Relaxed surfaces of GeMg5Cu4 (P321)

Miller indices refer to the conventional cell with roughly a = 5.2 Å, c = 21.4 Å. A slab's termination, or an adsorbate's site, needn't be the most stable one. Unless it was free, the lattice is the bulk crystal's, which may come from another functional.

A (0001) slab (12 Cu, 3 Ge and 15 Mg atoms), relaxed in r2SCAN with the first 17 atoms held:
30
Lattice="5.117 0 0 -2.5585 4.4314 0 0 0 33.1735" pbc="T T F"
Cu -0.012 1.504 11.939
Cu -1.25 3.689 11.939
Cu 1.262 3.67 11.939
Mg 2.558 1.477 13.43
Ge 0 0 13.9
Mg 0 2.954 14.385
Cu 1.315 0.755 15.878
Cu 3.805 0.761 15.878
Cu 2.555 2.915 15.878
Mg 0 2.954 17.369
Ge 0 0 17.853
Mg 2.558 1.477 18.337
Cu -0.003 1.516 19.828
Cu -1.244 3.676 19.828
Cu 1.247 3.67 19.828
Mg 2.558 1.477 21.321
Ge 0 0 21.806
Mg 1.72 0.017 7.065
Mg 4.242 1.481 7.065
Mg 1.714 2.933 7.065
Mg 0 0 9.669
Mg 0 2.954 9.675
Mg 2.558 1.477 10.499
Mg 0 2.954 22.276
Cu 1.303 0.752 23.76
Cu 3.814 0.753 23.76
Cu 2.558 2.927 23.76
Mg 0 2.954 25.174
Mg 0 0 26.05
Mg 2.558 1.477 26.05
